Relaxed structures from a DFT study of the aqueous cleavage of the Si-O bond of Si(OH)3-OB(OH)2 (a cluster model of borosilicate glass) by HF2⁻; 3 further explicit waters

They can include metastable forms and fragments. Learned potentials proposed many of the starting structures.

The reactants' complex (1 B, 2 F, 12 H, 9 O and 1 Si atoms, charge -1, singlet), relaxed in B3LYP-D4 in a continuum of water:
25
pbc="F F F"
O -3.62 1.747 2.137
B -2.757 1.194 1.22
O -3.336 0.499 0.2
O -1.404 1.379 1.381
Si 0.02 0.768 0.863
O 0.247 1.032 -0.744
O 0.003 -0.828 1.192
O 1.161 1.59 1.678
F 1.179 -2.491 -0.469
F -0.579 -2.783 -1.925
O 2.684 -0.394 -1.305
O -1.757 -0.377 -1.87
O 3.64 0.728 1.024
H -3.157 2.216 2.847
H -2.745 0.146 -0.505
H -0.422 0.586 -1.323
H 0.482 -1.461 0.597
H 2.103 1.314 1.511
H 0.249 -2.667 -1.257
H 2.257 -1.244 -1.054
H 1.925 0.223 -1.335
H -1.402 -1.296 -1.934
H -2.144 -0.174 -2.735
H 3.963 0.038 1.623
H 3.411 0.255 0.184

The products' complex (1 B, 2 F, 12 H, 9 O and 1 Si atoms, charge -1, singlet), relaxed in B3LYP-D4 in a continuum of water:
25
pbc="F F F"
O 0.729 1.81 1.017
B 0.789 0.818 1.97
O 0.55 1.239 3.261
O 1.061 -0.494 1.729
Si -2.396 1.51 -0.379
O -1.679 1.396 -1.832
O -2.379 0.121 0.45
O -1.854 2.738 0.546
F -3.919 1.918 -0.704
F 1.168 -1.428 -0.696
O -1.374 -2.018 -0.72
O 2.922 -3.341 -1.167
O 0.949 0.964 -1.556
H 0.932 1.525 0.092
H 0.583 0.512 3.9
H -0.697 1.24 -1.843
H -2.032 -0.712 0.011
H -0.933 2.608 0.867
H 1.137 -0.787 0.782
H -0.391 -1.855 -0.72
H -1.501 -2.825 -0.199
H 3.318 -3.559 -0.311
H 2.272 -2.621 -0.969
H 1.109 -0.002 -1.345
H 1.635 1.24 -2.182

An intermediate (1 B, 2 F, 12 H, 9 O and 1 Si atoms, charge -1, singlet), relaxed in B3LYP-D4 in a continuum of water:
25
pbc="F F F"
O -1.868 -1.3 -0.797
B -1.48 -0.066 -0.334
O -2.177 0.397 0.78
O -0.49 0.646 -0.92
Si 0.45 2.039 -0.488
O 0.572 2.467 -2.105
O 1.628 1.042 0.213
O -0.794 2.649 0.481
F 1.432 3.434 -0.05
F 1.443 -3.02 -0.342
O -0.061 -2.44 -2.505
O -0.987 -1.218 2.731
O 1.327 -1.344 1.319
H -1.264 -1.65 -1.495
H -1.866 1.312 0.964
H 1.101 3.266 -2.241
H 2.37 1.531 0.597
H -0.567 3.459 0.96
H 1.367 -2.253 0.415
H 0.404 -1.785 -3.047
H 0.564 -2.658 -1.776
H -1.456 -2.064 2.781
H -1.533 -0.659 2.132
H 0.471 -1.346 1.827
H 1.411 -0.439 0.9

An intermediate (1 B, 2 F, 12 H, 9 O and 1 Si atoms, charge -1, singlet), relaxed in B3LYP-D4 in a continuum of water:
25
pbc="F F F"
O -0.649 -1.596 1.965
B 0.448 -0.881 1.619
O 1.322 -0.49 2.591
O 0.722 -0.53 0.29
Si 1.85 0.949 -0.42
O 3.002 0.34 0.622
O 0.692 1.949 0.242
O 1.624 0.322 -1.923
F -0.402 -1.435 -1.685
F 2.825 2.198 -0.977
O -2.231 0.545 -2.081
O -2.242 -2.399 -0.052
O -2.002 1.48 0.573
H -1.26 -1.861 1.226
H 2.123 -0.099 2.183
H 3.816 0.864 0.662
H 0.864 2.894 0.116
H 0.948 -0.379 -2.041
H -1.638 -2.104 -0.778
H -1.574 -0.183 -2.031
H -2.233 0.903 -1.166
H -3.031 -1.844 -0.143
H 0.16 -0.972 -0.455
H -1.028 1.62 0.513
H -2.106 0.708 1.15
